Relaxed structures: P-3m1 Sc2C(01-11) on C2/c Y2SiO5(10-1)

4 cells of Sc2C(01-11) on 1 of Y2SiO5(10-1), with [2-1-10] along [010]; the film is strained by +0.9% and −1.5% in the plane and +0.5% along its normal. The learned potential PET-MAD placed the film on the substrate, for up to three pairs of terminations. DFT then relaxed up to 6 Å on each side of the interface, with the rest of the substrate held and the rest of the film rigid, and the same atoms of each slab alone.

The strained slab of P-3m1 Sc2C(01-11) alone (20 C and 40 Sc atoms), relaxed in r2SCAN+rVV10:
60
Lattice="6.704 0 0 0 12.4875 0 0 0 24" pbc="T T F"
Sc 0.831 0.126 6.715
Sc 4.183 0.126 6.715
Sc 2.508 6.369 6.713
Sc 5.86 6.371 6.716
C 0.832 4.979 6.993
C 4.183 4.979 6.993
C 2.507 11.223 6.993
C 5.859 11.223 6.993
Sc 2.508 3.415 7.195
Sc 5.86 3.416 7.195
Sc 0.831 9.659 7.195
Sc 4.184 9.659 7.195
Sc 0.833 5.091 9.21
Sc 4.185 5.091 9.21
Sc 2.508 11.335 9.21
Sc 5.86 11.335 9.21
C 2.509 3.571 9.436
C 5.861 3.571 9.436
C 0.832 9.815 9.436
C 4.184 9.815 9.436
Sc 0.833 2.039 9.731
Sc 4.185 2.039 9.731
Sc 2.508 8.282 9.731
Sc 5.86 8.282 9.731
Sc 2.509 3.788 11.696
Sc 5.861 3.788 11.696
Sc 0.833 10.032 11.696
Sc 4.185 10.032 11.696
C 0.833 2.262 12.002
C 4.185 2.262 12.002
C 2.509 8.505 12.002
C 5.861 8.505 12.002
Sc 2.509 0.737 12.31
Sc 5.861 0.737 12.31
Sc 0.833 6.981 12.31
Sc 4.185 6.981 12.31
Sc 0.832 2.482 14.277
Sc 4.184 2.482 14.277
Sc 2.508 8.726 14.277
Sc 5.86 8.726 14.277
C 2.507 0.966 14.556
C 5.859 0.966 14.556
C 0.831 7.21 14.556
C 4.183 7.21 14.556
Sc 2.51 5.662 14.782
Sc 5.862 5.662 14.782
Sc 0.834 11.906 14.782
Sc 4.186 11.906 14.782
Sc 2.506 1.071 16.795
Sc 5.858 1.071 16.795
Sc 0.83 7.315 16.795
Sc 4.182 7.315 16.795
C 2.504 5.772 17.008
C 5.856 5.772 17.008
C 0.828 12.016 17.008
C 4.18 12.016 17.008
Sc 0.83 4.392 17.299
Sc 4.181 4.392 17.299
Sc 2.506 10.636 17.299
Sc 5.858 10.636 17.299

The interface (20 C, 80 O, 40 Sc, 16 Si and 32 Y atoms), relaxed in r2SCAN+rVV10:
188
Lattice="6.704 0 0 0 12.4875 0 0 0 44.8" pbc="T T F"
O 3.948 6.205 6.534
O 6.107 12.444 6.536
O 1.373 5.324 6.973
O 1.976 11.562 6.971
Y 5.903 5.537 7.121
Y 4.15 11.778 7.117
Si 2.784 5.902 7.602
Si 0.568 12.144 7.604
O 6 3.556 7.727
O 4.055 9.799 7.728
Y 1.461 3.179 8.235
Y 1.892 9.421 8.235
O 0.897 0.965 8.542
O 3.217 4.616 8.543
O 2.464 7.208 8.545
O 0.14 10.86 8.549
O 5.678 5.846 9.26
O 4.377 12.091 9.256
O 3.307 2.072 9.376
O 0.044 8.314 9.376
Y 4.96 3.655 9.655
Y 5.098 9.901 9.655
Si 3.933 0.823 10.207
O 0.611 3.321 10.165
Si 6.122 7.066 10.211
O 2.741 9.565 10.165
Y 0.798 1.146 10.832
Y 2.554 7.391 10.834
O 5.234 1.468 10.967
O 4.821 7.712 10.969
O 2.868 0.327 11.326
O 0.482 6.572 11.332
O 2.921 5.271 11.568
O 0.429 11.515 11.567
O 5.29 4.165 11.971
Y 0.849 4.43 12.043
O 4.766 10.408 11.971
Y 2.503 10.674 12.043
Si 3.963 4.789 12.715
Si 6.093 11.032 12.715
O 0.649 2.274 12.786
O 2.703 8.518 12.786
Y 5.062 1.943 13.266
Y 4.994 8.187 13.266
O 3.344 3.474 13.457
O 0.009 9.718 13.457
O 4.334 6.005 13.708
O 5.722 12.249 13.708
O 0.982 4.715 14.295
O 2.37 10.959 14.295
O 3.361 1.002 14.546
O 6.695 7.246 14.546
Y 1.642 2.533 14.737
Y 1.71 8.777 14.737
O 6.055 2.202 15.217
O 4.001 8.446 15.217
Si 0.611 5.932 15.288
Si 2.741 12.175 15.288
Y 5.855 0.046 15.96
O 1.414 0.312 16.032
Y 4.201 6.29 15.96
O 1.938 6.556 16.032
O 6.266 5.444 16.435
O 3.79 11.688 16.435
O 3.79 4.157 16.635
O 6.266 10.4 16.635
O 1.414 3.046 17.037
O 1.938 9.289 17.037
Y 5.855 3.311 17.109
Y 4.201 9.555 17.109
Si 2.741 3.669 17.781
Si 0.611 9.913 17.781
O 6.055 1.155 17.852
O 4.001 7.399 17.852
Y 1.642 0.824 18.332
Y 1.71 7.068 18.332
O 3.361 2.355 18.523
O 6.695 8.599 18.523
O 2.37 4.886 18.774
O 0.982 11.13 18.774
O 5.722 3.596 19.361
O 4.334 9.84 19.361
O 0.009 6.127 19.612
O 3.344 12.37 19.612
Y 5.062 1.414 19.803
Y 4.994 7.658 19.803
O 0.649 1.083 20.283
O 2.703 7.327 20.283
Si 6.093 4.812 20.354
Si 3.963 11.056 20.354
Y 2.525 5.209 21.066
O 4.772 5.421 21.113
Y 0.825 11.454 21.069
O 5.283 11.665 21.112
O 0.456 4.332 21.484
O 2.896 10.578 21.484
O 2.876 2.989 21.694
O 0.473 9.238 21.712
O 5.227 1.797 22.051
O 4.829 8.034 22.053
Y 0.792 2.222 22.184
Y 2.561 8.467 22.184
Si 4.009 2.586 22.77
Si 6.039 8.83 22.78
O 0.596 0.137 22.972
O 2.739 6.382 22.972
Y 5.047 5.972 23.514
Y 4.983 12.214 23.503
O 4.583 3.836 23.587
O 5.445 10.074 23.592
O 3.445 1.569 23.924
O 6.597 7.817 23.942
O 0.868 2.596 24.472
O 0.284 5.22 24.503
O 2.493 8.835 24.47
O 3.036 11.465 24.486
Y 1.377 0.439 25.059
Y 1.942 6.694 25.059
Si 0.416 3.869 25.385
O 3.909 5.687 25.393
Si 2.903 10.123 25.38
O 6.103 11.942 25.387
Y 3.705 3.31 25.637
Y 6.299 9.553 25.651
O 5.78 3.645 26.258
O 4.232 9.93 26.28
O 1.657 4.202 26.439
O 1.646 10.457 26.414
Sc 5.565 12.28 27.346
Sc 4.428 6.042 27.355
C 3.861 1.263 27.602
C 6.128 7.516 27.602
C 0.618 1.069 27.777
C 2.67 7.319 27.767
Sc 1.033 5.862 27.885
Sc 2.254 12.097 27.892
Sc 2.221 2.693 28.238
Sc 5.657 2.703 28.17
Sc 1.07 8.941 28.242
Sc 4.335 8.954 28.176
Sc 0.628 0.892 30.113
Sc 4.01 0.901 30.089
Sc 2.66 7.137 30.113
Sc 5.983 7.146 30.09
C 2.353 2.397 30.419
C 5.686 2.392 30.412
C 0.935 8.64 30.42
C 4.306 8.638 30.414
Sc 4.069 3.945 30.704
Sc 5.924 10.19 30.706
Sc 0.708 3.953 30.759
Sc 2.581 10.197 30.759
Sc 2.483 2.153 32.684
Sc 5.835 2.153 32.684
Sc 0.807 8.397 32.684
Sc 4.159 8.397 32.684
C 0.807 3.679 32.991
C 4.159 3.679 32.991
C 2.483 9.923 32.991
C 5.835 9.923 32.991
Sc 2.483 5.204 33.298
Sc 5.835 5.204 33.298
Sc 0.807 11.447 33.298
Sc 4.159 11.447 33.298
Sc 0.805 3.459 35.266
Sc 4.157 3.459 35.266
Sc 2.481 9.703 35.266
Sc 5.833 9.703 35.266
C 2.48 4.975 35.544
C 5.832 4.975 35.544
C 0.804 11.219 35.544
C 4.156 11.219 35.544
Sc 2.484 0.279 35.771
Sc 5.836 0.279 35.771
Sc 0.808 6.522 35.771
Sc 4.16 6.522 35.771
Sc 2.48 4.87 37.784
Sc 5.832 4.87 37.784
Sc 0.804 11.114 37.784
Sc 4.156 11.114 37.784
C 2.477 0.169 37.996
C 5.829 0.169 37.996
C 0.801 6.412 37.996
C 4.153 6.412 37.996
Sc 0.803 1.549 38.288
Sc 4.155 1.549 38.288
Sc 2.479 7.793 38.288
Sc 5.831 7.793 38.288
